Relaxed structures: Fm-3m SrF2(111) on R-3m RbHoSe2(11-20)

8 cells of SrF2(111) on 2 of RbHoSe2(11-20), with [10-1] along [1-10-1]; the film is strained by +1.2% and −2.2% in the plane and +0.6% along its normal. The learned potential PET-MAD placed the film on the substrate, for up to three pairs of terminations. DFT then relaxed up to 6 Å on each side of the interface, with the rest of the substrate held and the rest of the film rigid, and the same atoms of each slab alone.

The interface (96 F, 18 Ho, 18 Rb, 36 Se and 48 Sr atoms), relaxed in r2SCAN+rVV10:
216
Lattice="2.4111 7.8986 0 -12.0556 7.8986 0 0 0 51.2" pbc="T T F"
Rb -12.053 7.9 6.587
Rb -4.819 7.9 6.587
Se -7.4 5.41 6.837
Se -0.167 5.41 6.837
Se -9.47 10.384 6.84
Se -2.237 10.384 6.84
Ho -2.408 3.951 7.336
Ho -7.23 11.85 7.336
Ho -6.026 3.949 8.87
Rb -8.436 7.897 8.904
Rb -1.202 7.897 8.904
Ho -10.848 11.848 8.87
Se -1.141 2.296 9.089
Se -3.679 5.603 9.087
Se -5.964 10.195 9.089
Se -8.501 13.502 9.087
Se -7.238 5.49 11.118
Se -0.004 5.49 11.118
Se -9.638 10.306 11.117
Se -2.404 10.306 11.117
Ho -2.411 3.95 11.203
Rb -12.052 7.897 11.183
Rb -4.819 7.897 11.183
Ho -7.233 11.849 11.203
Se -1.206 2.397 13.245
Ho -6.028 3.949 13.245
Ho 1.206 3.949 13.245
Se -3.617 5.501 13.245
Rb -8.439 7.899 13.245
Rb -1.206 7.899 13.245
Se -6.028 10.296 13.245
Se -8.439 13.4 13.245
Rb 0 0 15.334
Ho -2.411 3.949 15.334
Se -7.233 5.501 15.334
Se 0 5.501 15.334
Rb -4.822 7.899 15.334
Se -9.645 10.296 15.334
Se -2.411 10.296 15.334
Ho -7.233 11.848 15.334
Se -1.206 2.397 17.422
Ho -6.028 3.949 17.422
Ho 1.206 3.949 17.422
Se -3.617 5.501 17.422
Rb -8.439 7.899 17.422
Rb -1.206 7.899 17.422
Se -6.028 10.296 17.422
Se -8.439 13.4 17.422
Rb -12.051 7.899 19.44
Ho -2.429 3.961 19.455
Se -7.226 5.476 19.533
Se -0.007 5.488 19.506
Rb -4.816 7.901 19.506
Se -9.636 10.307 19.502
Se -2.417 10.327 19.531
Ho -7.219 11.837 19.45
Se -1.183 2.34 21.519
Se -8.474 13.448 21.527
Se -3.64 5.546 21.618
Se -5.993 10.273 21.6
Ho 1.192 3.936 21.665
Rb -8.39 7.874 21.663
Rb -1.225 7.883 21.657
Ho -6.016 3.961 21.753
Ho -2.355 3.885 23.427
Ho -7.31 11.889 23.418
Rb 2.409 7.888 23.528
Se -9.58 10.285 23.612
Se -0.094 5.451 23.683
Se -2.259 10.317 23.693
Se -7.329 5.441 23.813
Rb -4.859 7.949 23.786
F -7.414 12.346 25.531
F -2.259 3.464 25.622
F -4.886 6.339 26.076
F -11.717 8.111 26.136
F -7.625 9.121 26.146
F -1.14 7.269 26.343
F -3.988 10.021 26.343
F -10.462 12.102 26.509
Sr -4.69 3.888 26.717
Sr -9.936 9.812 26.799
Sr -0.603 4.952 26.873
Sr -7.159 6.886 26.862
Sr 0.55 8.837 26.986
Sr -6.107 10.742 27.05
Sr -8.85 13.706 27.04
Sr -3.277 7.859 27.101
F -0.251 2.575 27.73
F -6.898 4.609 27.69
F -9.426 7.344 27.661
F -2.896 5.429 27.759
F 1.06 6.604 27.844
F -1.593 9.649 27.775
F -5.579 8.438 27.881
F -8.251 11.431 27.916
F -4.606 3.908 29.374
F -0.616 4.882 29.422
F -7.251 6.842 29.415
F 0.569 8.837 29.447
F -9.98 9.754 29.359
F -3.295 7.837 29.492
F -6.027 10.789 29.487
F -8.762 13.762 29.473
Sr -0.124 2.576 30.235
Sr -9.473 7.5 30.247
Sr -6.771 4.557 30.265
Sr -2.853 5.498 30.25
Sr 1.054 6.526 30.3
Sr -5.561 8.48 30.316
Sr -1.64 9.525 30.285
Sr -8.287 11.439 30.311
F -2.363 3.229 31.121
F -5.075 6.191 31.121
F -1.157 7.178 31.121
F -11.706 8.165 31.121
F -7.788 9.153 31.121
F -3.87 10.14 31.121
F -10.5 12.115 31.121
F -6.582 13.102 31.121
F -0.122 2.569 32.783
F -6.753 4.544 32.783
F -2.835 5.531 32.783
F 1.084 6.519 32.783
F -9.465 7.506 32.783
F -5.547 8.493 32.783
F -1.629 9.481 32.783
F -8.26 11.455 32.783
Sr -2.347 3.229 33.63
Sr -5.06 6.191 33.63
Sr -1.142 7.178 33.63
Sr -11.69 8.165 33.63
Sr -7.772 9.153 33.63
Sr -3.854 10.14 33.63
Sr -10.485 12.115 33.63
Sr -6.567 13.102 33.63
F -4.573 3.887 34.476
F -0.655 4.874 34.476
F -7.286 6.849 34.476
F -3.368 7.836 34.476
F 0.551 8.824 34.476
F -9.998 9.811 34.476
F -6.08 10.798 34.476
F -8.793 13.76 34.476
F -2.332 3.228 36.138
F -5.045 6.19 36.138
F -1.127 7.177 36.138
F -11.675 8.164 36.138
F -7.757 9.152 36.138
F -3.839 10.139 36.138
F -10.47 12.114 36.138
F -6.552 13.101 36.138
Sr -4.558 3.887 36.984
Sr -0.639 4.874 36.984
Sr -7.27 6.849 36.984
Sr -3.352 7.836 36.984
Sr 0.566 8.824 36.984
Sr -9.982 9.811 36.984
Sr -6.064 10.798 36.984
Sr -8.777 13.76 36.984
F -0.153 2.571 37.83
F -6.783 4.545 37.83
F -2.865 5.533 37.83
F 1.053 6.52 37.83
F -9.496 7.507 37.83
F -5.578 8.494 37.83
F -1.66 9.482 37.83
F -8.29 11.456 37.83
F -4.543 3.886 39.492
F -0.624 4.873 39.492
F -7.255 6.848 39.492
F -3.337 7.835 39.492
F 0.581 8.822 39.492
F -9.968 9.81 39.492
F -6.049 10.797 39.492
F -8.762 13.759 39.492
Sr -0.143 2.57 40.339
Sr -6.774 4.545 40.339
Sr -2.856 5.532 40.339
Sr 1.062 6.52 40.339
Sr -9.486 7.507 40.339
Sr -5.568 8.494 40.339
Sr -1.65 9.482 40.339
Sr -8.281 11.456 40.339
F -2.363 3.229 41.193
F -5.075 6.191 41.193
F -1.157 7.179 41.193
F -11.706 8.166 41.193
F -7.788 9.153 41.193
F -3.87 10.141 41.193
F -10.5 12.115 41.193
F -6.582 13.103 41.193
F -0.113 2.564 42.824
F -6.744 4.538 42.824
F -2.826 5.526 42.824
F 1.092 6.513 42.824
F -9.456 7.5 42.824
F -5.538 8.488 42.824
F -1.62 9.475 42.824
F -8.251 11.45 42.824
Sr -2.339 3.221 43.678
Sr -5.051 6.183 43.678
Sr -1.133 7.171 43.678
Sr -11.682 8.158 43.678
Sr -7.764 9.145 43.678
Sr -3.845 10.133 43.678
Sr -10.476 12.107 43.678
Sr -6.558 13.095 43.678
F -4.553 3.883 44.512
F -0.635 4.87 44.512
F -7.266 6.845 44.512
F -3.348 7.832 44.512
F 0.57 8.819 44.512
F -9.978 9.807 44.512
F -6.06 10.794 44.512
F -8.773 13.756 44.512

The strained slab of Fm-3m SrF2(111) alone (96 F and 48 Sr atoms), relaxed in r2SCAN+rVV10:
144
Lattice="2.4111 7.8986 0 -12.0556 7.8986 0 0 0 32" pbc="T T F"
F -2.345 3.233 6.795
F -5.061 6.195 6.797
F -1.144 7.184 6.798
F -11.691 8.172 6.798
F -7.775 9.159 6.797
F -3.856 10.146 6.799
F -10.486 12.122 6.799
F -6.569 13.107 6.798
Sr -4.567 3.893 7.632
Sr -0.65 4.882 7.632
Sr -7.281 6.853 7.63
Sr -3.363 7.842 7.632
Sr 0.556 8.831 7.632
Sr -9.993 9.817 7.633
Sr -6.075 10.803 7.632
Sr -8.788 13.767 7.633
F -0.161 2.579 8.482
F -6.791 4.552 8.483
F -2.873 5.541 8.484
F 1.045 6.528 8.484
F -9.503 7.514 8.482
F -5.586 8.502 8.484
F -1.667 9.489 8.484
F -8.298 11.464 8.484
F -4.541 3.892 10.114
F -0.624 4.88 10.113
F -7.255 6.854 10.114
F -3.337 7.842 10.112
F 0.582 8.83 10.114
F -9.967 9.818 10.114
F -6.049 10.803 10.113
F -8.762 13.765 10.113
Sr -0.138 2.577 10.967
Sr -6.769 4.552 10.966
Sr -2.851 5.538 10.967
Sr 1.067 6.527 10.967
Sr -9.481 7.513 10.967
Sr -5.564 8.5 10.966
Sr -1.646 9.488 10.967
Sr -8.276 11.463 10.967
F -2.364 3.237 11.814
F -5.077 6.199 11.814
F -1.159 7.186 11.814
F -11.707 8.173 11.814
F -7.789 9.161 11.814
F -3.871 10.148 11.814
F -10.502 12.123 11.814
F -6.583 13.11 11.814
F -0.123 2.577 13.476
F -6.754 4.552 13.476
F -2.836 5.539 13.476
F 1.082 6.527 13.476
F -9.466 7.514 13.476
F -5.548 8.501 13.476
F -1.63 9.489 13.476
F -8.261 11.463 13.476
Sr -2.349 3.237 14.323
Sr -5.061 6.199 14.323
Sr -1.143 7.186 14.323
Sr -11.692 8.173 14.323
Sr -7.774 9.161 14.323
Sr -3.856 10.148 14.323
Sr -10.486 12.123 14.323
Sr -6.568 13.11 14.323
F -4.574 3.895 15.169
F -0.656 4.882 15.169
F -7.287 6.857 15.169
F -3.369 7.844 15.169
F 0.549 8.832 15.169
F -9.999 9.819 15.169
F -6.081 10.806 15.169
F -8.794 13.768 15.169
F -2.333 3.236 16.831
F -5.046 6.198 16.831
F -1.128 7.185 16.831
F -11.677 8.172 16.831
F -7.758 9.16 16.831
F -3.84 10.147 16.831
F -10.471 12.122 16.831
F -6.553 13.109 16.831
Sr -4.559 3.895 17.677
Sr -0.641 4.882 17.677
Sr -7.271 6.857 17.677
Sr -3.353 7.844 17.677
Sr 0.565 8.832 17.677
Sr -9.984 9.819 17.677
Sr -6.066 10.806 17.677
Sr -8.778 13.768 17.677
F -0.154 2.579 18.523
F -6.784 4.553 18.523
F -2.866 5.541 18.523
F 1.052 6.528 18.523
F -9.497 7.515 18.523
F -5.579 8.502 18.523
F -1.661 9.49 18.523
F -8.291 11.464 18.523
F -4.544 3.894 20.185
F -0.626 4.881 20.185
F -7.256 6.856 20.185
F -3.338 7.843 20.185
F 0.58 8.83 20.185
F -9.969 9.818 20.185
F -6.051 10.805 20.185
F -8.763 13.767 20.185
Sr -0.144 2.578 21.032
Sr -6.775 4.553 21.032
Sr -2.857 5.54 21.032
Sr 1.061 6.528 21.032
Sr -9.487 7.515 21.032
Sr -5.569 8.502 21.032
Sr -1.651 9.49 21.032
Sr -8.282 11.464 21.032
F -2.364 3.237 21.886
F -5.076 6.199 21.886
F -1.158 7.187 21.886
F -11.707 8.174 21.886
F -7.789 9.161 21.886
F -3.871 10.149 21.886
F -10.501 12.123 21.886
F -6.583 13.111 21.886
F -0.114 2.572 23.517
F -6.745 4.546 23.517
F -2.827 5.534 23.517
F 1.091 6.521 23.517
F -9.457 7.508 23.517
F -5.539 8.496 23.517
F -1.621 9.483 23.517
F -8.252 11.458 23.517
Sr -2.34 3.229 24.371
Sr -5.052 6.191 24.371
Sr -1.134 7.179 24.371
Sr -11.683 8.166 24.371
Sr -7.765 9.153 24.371
Sr -3.847 10.141 24.371
Sr -10.477 12.115 24.371
Sr -6.559 13.102 24.371
F -4.554 3.891 25.205
F -0.636 4.878 25.205
F -7.267 6.853 25.205
F -3.349 7.84 25.205
F 0.569 8.827 25.205
F -9.979 9.815 25.205
F -6.061 10.802 25.205
F -8.774 13.764 25.205
